Relaxed crystal structures

CsAgUS3 (Cmcm), relaxed in r2SCAN+rVV10:
{"group": "Cmcm", "cell": {"a": 4.098, "b": 15.137, "c": 10.534}, "sites": [["Cs", "4c", 0, 0.2593, 0.25], ["Ag", "4c", 0, 0.5461, 0.25], ["U", "4a", 0, 0, 0], ["S", "4c", 0, 0.9464, 0.25], ["S", "8f", 0, 0.3816, 0.5393]]}

BaLaAgS3 (Cmcm), relaxed in r2SCAN+rVV10:
{"group": "Cmcm", "cell": {"a": 4.239, "b": 13.674, "c": 10.717}, "sites": [["Ba", "4c", 0, 0.2526, 0.25], ["Ag", "4c", 0, 0.5281, 0.25], ["La", "4a", 0, 0, 0], ["S", "4c", 0, 0.9205, 0.25], ["S", "8f", 0, 0.3615, 0.5614]]}

BaYAgS3 (C2/m), relaxed in r2SCAN+rVV10:
{"group": "C2/m", "cell": {"a": 17.455, "b": 4.043, "c": 8.522, "beta": 103.07}, "sites": [["Ba", "4i", 0.8648, 0, 0.4298], ["Y", "4i", 0.1637, 0, 0.0816], ["Ag", "4i", 0.5185, 0, 0.2097], ["S", "4i", 0.3264, 0, 0.1319], ["S", "4i", 0.6766, 0, 0.3042], ["S", "2a", 0, 0, 0], ["S", "2d", 0, 0.5, 0.5]]}

CaYAgS3 (C2/m), relaxed in r2SCAN+rVV10:
{"group": "C2/m", "cell": {"a": 6.795, "b": 11.921, "c": 6.804, "beta": 108}, "sites": [["Y", "4g", 0, 0.1647, 0], ["Ag", "2b", 0, 0.5, 0], ["Ag", "2c", 0, 0, 0.5], ["Ca", "4h", 0, 0.6619, 0.5], ["S", "4i", 0.2368, 0, 0.2466], ["S", "8j", 0.2482, 0.324, 0.2418]]}

SrYAgS3 (C2/m), relaxed in r2SCAN+rVV10:
{"group": "C2/m", "cell": {"a": 6.961, "b": 11.994, "c": 7.017, "beta": 107.52}, "sites": [["Y", "4g", 0, 0.1655, 0], ["Ag", "2b", 0, 0.5, 0], ["Ag", "2c", 0, 0, 0.5], ["Sr", "4h", 0, 0.6621, 0.5], ["S", "4i", 0.2157, 0, 0.2459], ["S", "8j", 0.2428, 0.3272, 0.2263]]}

CaLaAgS3 (C2/m), relaxed in r2SCAN+rVV10:
{"group": "C2/m", "cell": {"a": 7.017, "b": 12.167, "c": 6.946, "beta": 108.16}, "sites": [["La", "4g", 0, 0.1639, 0], ["Ag", "2b", 0, 0.5, 0], ["Ag", "2c", 0, 0, 0.5], ["Ca", "4h", 0, 0.6627, 0.5], ["S", "4i", 0.2562, 0, 0.2526], ["S", "8j", 0.2511, 0.3277, 0.2549]]}

CaGdAgS3 (C2/m), relaxed in r2SCAN+rVV10:
{"group": "C2/m", "cell": {"a": 6.835, "b": 11.96, "c": 6.829, "beta": 108.05}, "sites": [["Gd", "4g", 0, 0.1644, 0], ["Ag", "2b", 0, 0.5, 0], ["Ag", "2c", 0, 0, 0.5], ["Ca", "4h", 0, 0.6621, 0.5], ["S", "4i", 0.2405, 0, 0.2483], ["S", "8j", 0.2486, 0.3247, 0.2441]]}

EuGdAgS3 (C2/m), relaxed in r2SCAN+rVV10:
{"group": "C2/m", "cell": {"a": 6.924, "b": 12.012, "c": 6.941, "beta": 107.94}, "sites": [["Gd", "4g", 0, 0.1646, 0], ["Ag", "2b", 0, 0.5, 0], ["Ag", "2c", 0, 0, 0.5], ["Eu", "4h", 0, 0.662, 0.5], ["S", "4i", 0.2301, 0, 0.2476], ["S", "8j", 0.2463, 0.3267, 0.2364]]}

NaAgThS3 (C2/m), relaxed in r2SCAN+rVV10:
{"group": "C2/m", "cell": {"a": 7.076, "b": 12.114, "c": 6.761, "beta": 108.44}, "sites": [["Th", "4g", 0, 0.1668, 0], ["Ag", "2b", 0, 0.5, 0], ["Ag", "2c", 0, 0, 0.5], ["Na", "4h", 0, 0.6585, 0.5], ["S", "4i", 0.2269, 0, 0.2501], ["S", "8j", 0.246, 0.3285, 0.2389]]}

SrGdAgS3 (C2/m), relaxed in r2SCAN+rVV10:
{"group": "C2/m", "cell": {"a": 7.003, "b": 12.038, "c": 7.042, "beta": 107.65}, "sites": [["Gd", "4g", 0, 0.1652, 0], ["Ag", "2b", 0, 0.5, 0], ["Ag", "2c", 0, 0, 0.5], ["Sr", "4h", 0, 0.6625, 0.5], ["S", "4i", 0.2189, 0, 0.248], ["S", "8j", 0.243, 0.328, 0.2284]]}

CaGdAgS3 (C2/c), relaxed in r2SCAN+rVV10:
{"group": "C2/c", "cell": {"a": 6.837, "b": 12.014, "c": 6.809, "beta": 107.83}, "sites": [["Ag", "4e", 0, 0.2282, 0.25], ["Gd", "4e", 0, 0.9118, 0.25], ["Ca", "4e", 0, 0.5864, 0.25], ["S", "4c", 0.25, 0.25, 0], ["S", "8f", 0.2444, 0.9272, 0]]}

CaGdAgS3 (C2/m), relaxed in r2SCAN+rVV10:
{"group": "C2/m", "cell": {"a": 17.215, "b": 3.883, "c": 8.165, "beta": 104.02}, "sites": [["Ca", "4i", 0.8698, 0, 0.4289], ["Gd", "4i", 0.1651, 0, 0.0925], ["Ag", "4i", 0.5253, 0, 0.214], ["S", "4i", 0.3297, 0, 0.1488], ["S", "4i", 0.6821, 0, 0.3377], ["S", "2a", 0, 0, 0], ["S", "2d", 0, 0.5, 0.5]]}

CaGdAgS3 (C2/m), relaxed in r2SCAN+rVV10:
{"group": "C2/m", "cell": {"a": 6.943, "b": 11.986, "c": 6.806, "beta": 110.75}, "sites": [["Gd", "4g", 0, 0.1687, 0], ["Ca", "2b", 0, 0.5, 0], ["Ca", "2c", 0, 0, 0.5], ["Ag", "4h", 0, 0.6672, 0.5], ["S", "4i", 0.242, 0, 0.2456], ["S", "8j", 0.2548, 0.3322, 0.2421]]}
